Relaxed surfaces of YLa7Ga8O24 (R32)

Miller indices refer to the conventional cell with roughly a = 11.0 Å, c = 13.3 Å. A slab's termination, or an adsorbate's site, needn't be the most stable one. Unless it was free, the lattice is the bulk crystal's, which may come from another functional.

A (01-12) slab (16 Ga, 14 La, 48 O and 2 Y atoms), relaxed in r2SCAN with the first 32 atoms held:
80
Lattice="7.7634 0 0 0 11.0382 0 0 0 26.2353" pbc="T T F"
Ga 1.721 0 11.733
Ga 5.626 0 11.731
O 7.556 0.348 11.714
La 3.68 2.754 11.742
La 7.559 8.275 11.744
O 3.677 10.691 11.736
La 7.548 2.756 11.752
O 3.667 5.172 11.76
Ga 1.718 5.519 11.765
Ga 5.623 5.519 11.762
O 7.552 5.867 11.781
La 3.664 8.273 11.753
O 1.949 1.563 12.939
O 1.97 7.082 12.932
O 5.843 9.482 12.938
O 5.863 3.983 12.956
O 5.353 1.211 13.279
O 1.385 4.368 13.339
O 5.368 6.707 13.301
O 1.455 9.823 13.282
La 3.63 0 14.477
La 7.512 0.011 14.477
O 7.512 2.394 14.477
Ga 1.677 2.778 14.478
Ga 5.583 2.778 14.476
O 3.63 3.113 14.477
La 3.63 5.527 14.477
Y 7.512 5.519 14.477
O 7.512 7.822 14.477
Ga 1.677 8.261 14.478
Ga 5.583 8.261 14.477
O 3.63 8.615 14.477
O 1.691 4.525 8.027
O 5.551 6.519 8.013
O 5.686 0.915 8.07
O 1.55 10.175 8.095
Ga 5.653 2.523 9.048
O 7.633 2.456 9.044
O 3.727 2.917 8.979
La 3.732 5.469 8.98
La 7.62 5.584 8.969
O 7.617 8.001 9.007
Ga 5.634 8.093 9.048
Ga 1.707 8.552 9.047
O 3.703 8.567 8.986
La 3.734 11.016 8.953
Y 7.618 0.132 9.101
Ga 1.751 2.956 9.065
O 5.825 4.28 10.042
O 5.91 9.838 10.029
O 1.925 1.205 10.086
O 1.955 6.741 10.068
O 5.449 1.591 10.687
O 1.578 3.924 10.699
O 5.435 7.103 10.67
O 1.556 9.444 10.699
O 1.856 1.176 15.546
O 5.833 4.391 15.491
O 1.789 6.63 15.491
O 5.753 9.847 15.546
O 5.364 1.541 16.158
O 1.467 3.954 16.17
O 5.343 7.07 16.181
O 1.477 9.481 16.154
Ga 5.558 5.305 17.128
Ga 1.662 5.716 17.134
Ga 1.666 0.21 17.168
O 7.46 0.208 17.215
La 7.443 2.71 17.246
O 3.578 5.286 17.16
O 7.459 5.739 17.159
La 7.442 8.209 17.241
O 3.578 10.824 17.21
Ga 5.557 10.814 17.169
La 3.551 2.794 17.255
La 3.569 8.327 17.261
O 1.716 1.771 18.224
O 5.593 3.745 18.183
O 1.726 7.275 18.19
O 5.597 9.252 18.22

A (10-10) slab (32 Ga, 28 La, 96 O and 4 Y atoms), relaxed in r2SCAN with the first 100 atoms held:
160
Lattice="11.0382 0 0 0 13.3005 0 0 0 32.575" pbc="T T F"
O 4.308 6.65 12.596
O 9.851 6.677 12.596
O 1.216 13.294 12.61
O 6.67 0 12.7
Ga 2.778 1.102 13.111
Ga 8.261 1.102 13.112
O 0.347 4.44 13.112
La 2.765 4.433 13.091
O 5.866 4.427 13.09
La 8.284 4.433 13.111
Ga 2.742 7.765 13.09
Ga 8.297 7.765 13.091
La 2.764 11.084 13.094
O 5.171 11.11 13.122
La 8.283 11.084 13.108
O 10.69 11.057 13.08
O 1.151 8.867 13.502
O 4.331 2.19 13.606
O 9.827 2.217 13.606
O 6.735 8.874 13.592
O 1.557 2.217 14.204
O 7.055 2.19 14.21
O 3.956 8.874 14.193
O 9.476 8.867 14.214
O 3.217 0 14.694
Y 5.519 0 14.694
O 8.644 0 14.694
La 11.027 0 14.694
Ga 0 3.331 14.715
Ga 5.519 3.308 14.694
O 2.406 6.65 14.694
La 5.519 6.65 14.694
O 7.942 6.65 14.694
La 11.03 6.65 14.694
Ga 0 9.969 14.673
Ga 5.519 9.993 14.694
O 3.956 4.427 15.196
O 9.476 4.433 15.174
O 1.557 11.084 15.185
O 7.055 11.11 15.179
O 6.735 4.427 15.797
O 4.331 11.11 15.782
O 9.827 11.084 15.782
O 1.151 4.433 15.887
La 2.764 2.217 16.294
O 5.171 2.19 16.267
La 8.283 2.217 16.281
O 10.69 2.243 16.308
Ga 2.742 5.536 16.298
Ga 8.297 5.536 16.298
O 0.347 8.86 16.277
La 2.765 8.867 16.297
O 5.866 8.874 16.298
La 8.284 8.867 16.278
Ga 2.778 12.198 16.277
Ga 8.261 12.198 16.277
O 6.67 0 16.688
O 1.216 0.007 16.778
O 9.851 6.624 16.793
O 4.308 6.65 16.793
O 3.956 0 17.401
O 9.476 0.007 17.379
O 1.536 6.624 17.396
O 7.076 6.65 17.39
Ga 0 1.126 17.881
Ga 5.519 1.102 17.86
Y 0 4.433 17.881
O 3.125 4.433 17.881
La 5.508 4.433 17.881
O 8.736 4.433 17.881
Ga 0 7.741 17.881
Ga 5.519 7.765 17.902
La 0 11.084 17.881
O 2.423 11.084 17.881
La 5.511 11.084 17.881
O 7.925 11.084 17.881
O 1.536 2.243 18.365
O 7.076 2.217 18.371
O 3.956 8.867 18.361
O 9.476 8.86 18.382
O 4.308 2.217 18.969
O 9.851 2.243 18.969
O 1.216 8.86 18.983
O 6.67 8.867 19.073
O 0.347 0.007 19.485
La 2.765 0 19.464
La 8.284 0 19.484
Ga 2.742 3.331 19.463
Ga 8.297 3.331 19.464
O 10.69 6.624 19.453
La 2.764 6.65 19.467
O 5.171 6.677 19.495
La 8.283 6.65 19.481
Ga 2.778 9.969 19.484
Ga 8.261 9.969 19.485
O 5.866 13.294 19.463
O 1.151 4.433 19.875
O 6.735 4.44 19.965
O 4.331 11.057 19.979
O 9.827 11.084 19.979
O 3.299 11.175 9.33
O 4.1 1.864 9.491
O 2.019 4.586 9.473
La 2.665 0.004 9.711
La 2.795 6.671 9.798
O 1.195 8.458 9.761
O 0.418 0.339 10.044
Ga 3.105 3.284 10.027
O 5.072 6.992 10.031
Ga 2.284 9.902 10.05
O 9.957 4.357 10.821
O 6.564 11.016 10.783
O 4.419 4.315 10.954
O 0.985 10.908 10.981
La 10.7 2.238 11.328
La 5.851 8.873 11.298
Ga 5.506 5.786 11.451
O 3.253 9.11 11.536
Ga 11.035 12.435 11.461
La 5.659 2.249 11.552
O 2.297 2.436 11.569
Ga 10.988 5.543 11.643
Y 10.864 9.002 11.646
O 7.923 2.407 11.673
O 8.701 9.105 11.681
Ga 5.575 12.185 11.665
O 3.985 13.191 11.768
O 1.574 6.491 11.877
O 7.094 6.583 12.03
O 9.444 13.209 12.046
O 3.925 4.525 20.529
O 1.575 11.151 20.545
O 7.094 11.243 20.698
O 9.504 4.543 20.807
O 2.404 2.026 20.902
Ga 0.056 5.549 20.91
O 3.181 8.629 20.894
Y 5.345 8.732 20.929
Ga 5.469 12.191 20.932
O 7.816 1.998 21.006
La 0.14 2.185 21.023
O 8.772 8.624 21.039
Ga 5.516 5.299 21.114
Ga 11.025 11.948 21.124
La 5.181 2.196 21.247
La 0.332 8.861 21.277
O 9.938 0.118 21.621
O 6.504 6.826 21.594
O 4.438 0.076 21.754
O 1.045 6.718 21.792
Ga 8.624 1.149 22.548
O 5.937 4.095 22.531
Ga 7.803 7.832 22.525
O 10.591 10.742 22.544
O 6.714 9.276 22.814
La 8.314 11.063 22.777
La 8.184 4.43 22.864
O 9.619 2.57 23.084
O 7.538 13.148 23.102
O 8.818 6.559 23.245

A (11-20) slab (16 Ga, 14 La, 48 O and 2 Y atoms), relaxed in r2SCAN with the first 32 atoms held:
80
Lattice="7.7634 0 0 -0.1678 10.9183 0 0 0 26.3578" pbc="T T F"
O -0.04 2.696 11.455
O 7.636 8.222 11.455
Y 0 0 11.803
La 3.882 0 11.795
Ga 1.889 2.715 11.803
Ga 5.794 2.713 11.803
La -0.084 5.459 11.792
La 3.798 5.459 11.803
Ga 1.801 8.206 11.803
Ga 5.707 8.203 11.803
O 3.845 2.718 12.15
O 3.751 8.2 12.15
O 6.126 1.139 12.954
O 1.623 4.264 13.019
O 5.973 6.655 13.019
O 1.469 9.78 12.954
O 1.649 1.521 13.339
O 5.947 9.397 13.339
O 6.011 3.919 13.36
O 1.585 6.999 13.36
O 3.882 0 14.209
O 3.798 5.459 14.226
Ga 1.929 0.001 14.545
Ga 5.835 -0.001 14.545
La -0.036 2.726 14.567
La 3.832 2.735 14.568
Ga 1.845 5.46 14.581
Ga 5.751 5.458 14.581
La 3.764 8.183 14.568
La 7.632 8.193 14.567
O 0 0 14.928
O -0.084 5.459 15.02
O 5.829 3.704 8.028
O 1.767 7.215 8.028
O 1.835 1.73 8.055
O 5.76 9.189 8.055
O 3.882 0 8.812
O 3.798 5.459 8.772
La 3.84 2.731 8.851
La 3.756 8.187 8.851
La 7.714 2.717 9.042
La -0.119 8.201 9.042
Ga 1.974 0.19 9.138
Ga 5.7 5.254 9.098
Ga 1.895 5.664 9.098
Ga 5.622 10.728 9.138
O -0.084 5.459 9.222
O 0 0 9.347
O 5.606 1.569 10.081
O 2.057 3.912 10.108
O 5.539 7.006 10.108
O 1.99 9.35 10.081
O 5.596 4.319 10.747
O 2 6.6 10.747
O 2.027 1.087 10.796
O 5.568 9.831 10.796
O 5.618 1.586 15.613
O 2.057 3.86 15.607
O 5.538 7.058 15.607
O 1.978 9.332 15.613
O 2.08 1.207 16.273
O 5.576 4.271 16.254
O 2.019 6.647 16.254
O 5.516 9.711 16.273
O 7.697 2.805 17.138
O -0.102 8.113 17.138
La 0 0 17.338
Ga 5.73 2.555 17.262
Ga 1.904 2.977 17.275
Y -0.084 5.459 17.263
Ga 5.691 7.942 17.275
Ga 1.866 8.363 17.262
La 3.882 0 17.478
La 3.798 5.459 17.51
O 3.812 2.775 17.622
O 3.784 8.143 17.622
O 5.866 0.99 18.31
O 1.702 4.582 18.262
O 5.894 6.337 18.262
O 1.73 9.928 18.31

A (21-31) slab (24 Ga, 21 La, 72 O and 3 Y atoms), relaxed in r2SCAN with the first 44 atoms held:
120
Lattice="7.7634 0 0 -0.2516 17.2824 0 0 0 26.1158" pbc="T T F"
La 3.714 8.584 11.317
La 7.596 8.588 11.307
La 3.596 17.218 11.321
La 7.464 17.228 11.322
O 1.565 4.362 11.515
O 5.368 13.021 11.559
O 3.798 2.642 11.854
O 7.552 11.314 11.87
O 1.539 7.063 12.087
O 5.29 15.721 12.073
Ga 1.845 2.536 12.172
Ga 5.751 2.534 12.172
Ga 1.718 11.187 12.194
Ga 5.623 11.184 12.194
O 5.927 6.628 12.301
O 1.892 15.252 12.311
O 7.68 2.413 12.536
O 3.667 11.071 12.522
O 2.116 0.689 12.832
O 5.889 9.329 12.851
La 3.748 5.12 13.068
La 7.643 5.111 13.063
La 3.63 13.76 13.053
Y 7.512 13.757 13.061
O 5.52 0.9 13.273
O 1.501 9.546 13.284
O 3.714 7.81 13.613
O 7.472 16.423 13.592
O 5.479 3.606 13.815
O 1.385 12.311 13.788
Ga 1.761 7.698 13.95
Ga 5.667 7.696 13.949
Ga 1.637 16.33 13.928
Ga 5.543 16.328 13.927
O 2.075 3.171 14.039
O 5.863 11.825 14.03
O 3.593 16.222 14.258
O 7.596 7.557 14.365
O 5.875 14.469 14.515
O 2.054 5.856 14.573
La 3.798 1.648 14.804
La 7.68 1.652 14.793
La 3.68 10.282 14.808
La 7.548 10.292 14.809
O 1.148 0.136 7.305
O 4.799 8.802 7.342
La 3.926 6.826 7.871
La -0.036 15.489 7.853
O 2.094 11.172 8.195
O 6.315 2.599 8.344
Ga 2.026 0.734 8.732
O 5.341 5.298 8.67
Ga 5.755 9.347 8.739
O 1.371 13.93 8.705
O 2.112 4.846 8.811
O 5.969 13.588 8.804
Ga 5.751 0.987 8.868
O 3.846 1.091 8.879
Ga 1.67 9.567 8.85
O 7.557 9.672 8.919
O 6.141 16.562 9.128
O 2.302 7.863 9.16
La 3.693 12.45 9.295
La 3.983 3.53 9.544
Y 0.024 3.798 9.476
La -0.042 12.168 9.567
O 5.507 7.871 9.885
O 1.497 16.531 9.882
O 1.38 1.996 9.997
O 5.169 10.611 10.019
O -0.062 6.085 10.14
O 3.701 14.784 10.18
Ga 1.829 5.979 10.379
Ga 5.788 6.022 10.408
Ga 5.606 14.603 10.434
Ga 1.755 14.677 10.45
O 5.838 1.283 10.729
O 1.844 9.955 10.7
O 3.738 5.996 10.774
O 7.509 14.599 10.904
O 6.047 4.12 11.041
O 1.996 12.77 11.056
O 1.373 14.728 15.033
O 5.431 6.103 15.076
O 7.63 4.234 15.342
O 3.642 12.842 15.342
O 1.778 0.274 15.426
O 5.53 8.93 15.417
Ga 5.599 4.204 15.689
Ga 1.761 4.294 15.72
Ga 1.579 12.85 15.676
Ga 5.563 12.926 15.687
O 3.66 4.123 15.979
O 2.336 8.329 16.023
O 7.43 12.713 16.01
O 5.965 16.914 16.099
O 5.874 2.37 16.224
O 1.858 11.007 16.234
Y 7.271 6.669 16.544
La 3.389 15.379 16.586
La 3.648 6.456 16.81
La 7.441 15.08 16.823
O 1.317 2.391 16.965
O 5.1 10.95 17.024
O 7.631 9.009 17.148
O 3.829 0.578 17.209
Ga 1.95 0.694 17.276
O 1.311 5.441 17.285
Ga 5.754 9.26 17.267
Ga 1.634 9.477 17.342
O 5.179 13.983 17.301
Ga 5.637 0.904 17.383
O 6.002 4.987 17.413
O 1.98 13.618 17.421
O 5.394 7.61 17.857
O 1.284 16.365 17.926
La 7.453 3.47 18.213
La 3.425 12.028 18.181
O 2.57 10.038 18.747
O 6.591 1.478 18.768

A (10-14) slab (32 Ga, 28 La, 96 O and 4 Y atoms), relaxed in r2SCAN with the first 48 atoms held:
160
Lattice="11.0382 0 0 0 13.4949 0 0 0 28.0409" pbc="T T F"
O 1.151 11.009 12.33
O 4.331 4.351 12.389
O 9.827 4.36 12.364
O 6.735 11.096 12.353
O 1.557 4.924 12.561
O 7.055 4.921 12.588
O 3.956 11.664 12.551
O 9.476 11.682 12.564
O 0.347 0.132 13.248
La 8.284 0.136 13.242
La 2.765 0.154 13.248
O 5.866 0.157 13.242
La 2.764 6.899 13.248
La 8.283 6.886 13.243
O 10.69 6.921 13.227
Ga 2.742 10.258 13.236
Ga 8.297 10.258 13.236
Ga 2.778 3.526 13.254
Ga 8.261 3.526 13.255
O 5.171 6.864 13.263
O 3.956 2.103 13.926
O 9.476 2.121 13.94
O 1.536 8.863 13.903
O 7.076 8.86 13.93
O 1.216 2.689 14.137
O 4.308 9.425 14.126
O 9.851 9.433 14.101
O 6.67 2.776 14.16
Ga 0 1.28 14.832
Ga 5.519 1.307 14.817
O 3.217 4.659 14.816
Y 5.519 4.659 14.816
O 8.644 4.659 14.816
La 11.027 4.659 14.816
Ga 0 8.039 14.799
Ga 5.519 8.011 14.815
O 2.406 11.407 14.816
La 5.519 11.407 14.816
O 7.942 11.407 14.816
La 11.03 11.407 14.816
O 6.67 6.543 15.471
O 1.216 6.63 15.494
O 4.308 13.388 15.505
O 9.851 13.38 15.53
O 1.536 0.455 15.728
O 7.076 0.458 15.701
O 3.956 7.215 15.705
O 9.476 7.197 15.691
O 5.155 4.744 7.548
O 10.66 4.733 7.516
O 0.78 11.44 7.77
O 6.089 11.629 7.753
La 0.05 6.685 8.507
La 5.609 6.686 8.545
La 10.995 13.406 8.542
Ga 5.472 3.379 8.638
Ga 10.982 3.414 8.653
O 2.341 6.606 8.728
O 7.889 6.591 8.702
Ga 0.004 10.135 8.717
Ga 5.529 10.211 8.675
O 8.735 13.342 8.676
O 3.226 13.373 8.693
O 9.775 8.829 8.783
Y 5.4 13.379 8.809
O 6.552 1.925 9
O 1.111 2.043 9.044
O 4.282 8.884 8.953
O 9.449 2.684 9.429
O 3.941 2.707 9.459
O 6.978 9.356 9.506
O 1.363 9.306 9.677
Ga 2.749 1.24 9.942
Ga 8.248 1.22 9.916
Ga 8.339 8.006 9.941
Ga 2.754 7.981 9.992
O 0.406 4.604 10.119
O 5.944 4.574 10.124
La 2.651 11.371 10.074
La 8.204 11.401 10.095
O 10.55 11.359 10.111
La 2.797 4.676 10.173
La 8.322 4.695 10.182
O 5.042 11.366 10.151
O 4.14 6.652 10.717
O 9.676 6.657 10.68
O 1.426 13.341 10.729
O 6.923 13.352 10.699
O 4.262 0.418 11.056
O 9.74 0.416 11.087
O 6.866 7.132 11.119
O 1.312 7.18 11.189
O 2.374 2.368 11.626
O 7.88 2.376 11.624
O 3.173 9.117 11.629
O 8.822 9.126 11.583
La 5.505 2.346 11.691
La 11.02 2.32 11.686
Ga 0.046 5.775 11.686
Ga 5.563 5.759 11.705
La 5.525 9.062 11.689
Ga 5.473 12.498 11.716
Ga 10.987 12.482 11.683
Y 0.077 9.014 11.794
La 2.75 2.479 16.384
O 5.124 2.45 16.419
La 8.236 2.507 16.373
Ga 2.729 5.775 16.358
Ga 8.226 5.783 16.359
O 0.37 9.166 16.432
La 2.775 9.236 16.38
O 5.932 9.156 16.44
La 8.306 9.248 16.388
Ga 2.801 12.529 16.375
Ga 8.302 12.558 16.375
O 10.62 2.394 16.462
O 6.916 4.423 16.92
O 1.452 4.38 16.963
O 4.072 11.141 16.958
O 9.565 11.177 17.009
O 1.283 11.707 17.245
O 4.175 4.93 17.308
O 9.668 4.915 17.338
O 6.867 11.706 17.355
Y 0.017 0.092 17.692
La 5.474 6.881 17.845
O 8.813 0.251 17.931
La 10.981 6.869 17.898
O 7.869 6.978 17.926
La 5.539 0.129 17.962
O 3.148 0.15 17.98
O 2.338 6.941 17.958
Ga 10.992 3.507 18.139
Ga 5.469 3.575 18.078
Ga 5.538 10.324 18.144
Ga 0.059 10.359 18.102
O 1.077 1.939 18.578
O 6.735 2.157 18.58
O 4.312 8.873 18.593
O 9.843 8.94 18.64
O 3.799 2.755 18.96
O 1.636 9.541 19.017
O 7.162 9.546 19.043
O 9.379 2.826 19.111
O 10.765 11.856 19.305
Ga 2.644 1.383 19.409
Ga 8.263 1.406 19.38
O 0.415 4.911 19.361
O 5.86 4.951 19.366
Ga 2.794 8.168 19.407
Ga 8.321 8.171 19.406
O 5.08 11.701 19.382
La 2.696 4.932 19.547
La 8.152 4.903 19.54
La 8.467 11.666 19.494
La 2.794 11.708 19.597
O 7.778 0.064 20.436
O 8.697 6.841 20.513
O 3.098 6.874 20.575
O 2.548 0.141 20.662
